Relaxed surfaces of Cd4ZnSe5 (R3m)

Miller indices refer to the conventional cell with roughly a = 4.3 Å, c = 52.6 Å. A slab's termination, or an adsorbate's site, needn't be the most stable one. Unless it was free, the lattice is the bulk crystal's, which may come from another functional.

A (11-20) slab (20 Cd, 25 Se and 5 Zn atoms), relaxed in r2SCAN:
50
Lattice="7.3846 0 0 2.4615 17.5241 0 0 0 22.907" pbc="T T F"
Se 7.406 2.694 6.947
Se 7.433 13.005 6.912
Se 4.949 16.598 6.914
Se 2.5 9.329 6.987
Se 4.854 6.262 7.359
Cd 0.264 0.206 7.603
Cd 7.685 10.528 7.606
Cd 5.197 14.117 7.587
Cd 5.179 3.729 7.72
Zn 2.692 7.147 7.927
Cd 1.093 3.5 9.223
Cd 3.614 10.257 9.186
Cd 8.516 13.841 9.163
Cd 6.018 17.371 9.194
Se 3.552 2.511 9.331
Se 6.111 9.392 9.337
Se 3.623 12.921 9.281
Se 8.531 16.51 9.278
Zn 6.044 6.93 9.383
Se 1.098 6.169 9.456
Se 7.289 2.578 11.453
Cd 4.792 3.503 11.453
Se 4.825 6.185 11.453
Zn 2.388 6.929 11.453
Se 2.456 9.397 11.453
Cd 7.359 10.355 11.453
Se 7.371 13.013 11.453
Cd 4.838 13.839 11.453
Se 4.851 16.507 11.453
Cd 9.735 17.431 11.453
Se 1.098 6.169 13.451
Zn 6.044 6.93 13.524
Se 3.552 2.511 13.576
Se 6.111 9.392 13.57
Se 3.623 12.921 13.626
Se 8.531 16.51 13.629
Cd 1.093 3.5 13.684
Cd 3.614 10.257 13.721
Cd 8.516 13.841 13.744
Cd 6.018 17.371 13.713
Zn 2.692 7.147 14.98
Cd 5.179 3.729 15.187
Cd 0.264 0.206 15.304
Cd 7.685 10.528 15.301
Cd 5.197 14.117 15.32
Se 4.854 6.262 15.548
Se 2.5 9.329 15.92
Se 7.406 2.694 15.96
Se 7.433 13.005 15.995
Se 4.949 16.598 15.993

A (0 1 -1 20) slab (20 Cd, 25 Se and 5 Zn atoms), relaxed in r2SCAN with the first 10 atoms held:
50
Lattice="4.2635 0 0 0 30.216 0 0 0 23.2431" pbc="T T F"
Se 0 19.758 11.473
Cd 2.132 21.305 11.524
Se 0 25.848 11.538
Se 0 1.727 11.612
Zn 2.132 15.33 11.619
Cd 2.132 27.402 11.598
Cd 2.132 3.281 11.672
Se 0 7.823 11.686
Cd 2.132 9.379 11.749
Se 0 13.927 11.77
Se 0 25.753 7.043
Se 0 1.688 7.059
Se 0 7.736 7.104
Se 0 13.762 7.178
Se 0 19.588 7.497
Cd 2.132 2.94 7.79
Cd 2.132 8.997 7.82
Cd 2.132 27.006 7.758
Cd 2.132 15.01 7.883
Zn 2.132 20.673 8.021
Cd 0 0.325 9.3
Se 2.132 22.733 9.287
Cd 0 24.339 9.26
Cd 0 6.436 9.386
Se 2.132 4.852 9.537
Cd 0 12.483 9.49
Zn 0 18.239 9.53
Se 2.132 28.968 9.455
Se 2.132 10.904 9.568
Se 2.132 16.884 9.69
Se 2.132 16.757 13.62
Se 2.132 22.83 13.673
Se 2.132 11.106 13.754
Zn 0 12.453 13.822
Cd 0 18.335 13.751
Cd 0 24.415 13.809
Se 2.132 28.92 13.763
Cd 0 0.289 13.884
Se 2.132 4.854 13.856
Cd 0 6.448 13.985
Zn 2.132 9.238 15.281
Cd 2.132 14.822 15.34
Cd 2.132 20.871 15.378
Cd 2.132 26.952 15.449
Cd 2.132 2.859 15.509
Se 0 8.231 15.928
Se 0 13.541 15.996
Se 0 19.604 16.061
Se 0 25.673 16.12
Se 0 1.577 16.178

A (11-23) slab (20 Cd, 25 Se and 5 Zn atoms), relaxed in r2SCAN with the first 18 atoms held:
50
Lattice="7.3846 0 0 -1.2308 17.6533 0 0 0 24.6402" pbc="T T F"
Se 4.923 15.937 10.552
Cd 2.462 16.88 10.667
Se 3.692 1.852 10.987
Cd 1.231 2.8 11.102
Se 1.231 5.435 11.422
Zn 6.154 6.12 11.506
Se 6.154 8.552 11.801
Cd 3.692 9.484 11.915
Se 3.692 12.11 12.234
Cd 1.231 13.054 12.349
Se 1.231 15.679 12.668
Cd 6.154 16.623 12.783
Se 0 1.595 13.103
Cd 4.923 2.543 13.218
Se 4.923 5.177 13.538
Zn 2.462 5.863 13.622
Se 2.462 8.294 13.918
Cd 0 9.226 14.031
Se 1.156 5.653 7.419
Se 6.232 9.082 7.376
Se 3.803 12.714 7.775
Zn 6.611 6.789 7.991
Cd 4.029 10.153 8.145
Se 1.411 16.287 8.309
Cd 1.586 13.734 8.608
Se 0.234 2.193 8.701
Cd -0.837 17.315 9.038
Zn 2.337 6.329 9.308
Cd 5.381 3.161 9.419
Se 4.863 5.701 9.441
Cd -0.023 9.699 9.645
Se 2.456 8.801 9.71
Se -0.016 12.346 10.129
Cd 4.888 13.286 10.089
Se -0.001 11.88 14.39
Cd 4.865 12.718 14.556
Se 4.975 15.428 14.866
Cd 2.414 16.157 14.961
Se 3.49 1.233 15.099
Zn 6.537 6.031 15.131
Cd 1.053 2.48 15.395
Se 1.281 5.032 15.616
Cd 4.061 9.25 15.715
Se 6.32 8.124 16.218
Cd 1.613 12.741 16.213
Cd 5.413 1.198 16.62
Cd -0.705 16.287 16.634
Se 3.864 11.627 16.743
Se 1.5 15.149 17.221
Se 0.259 1.076 17.608
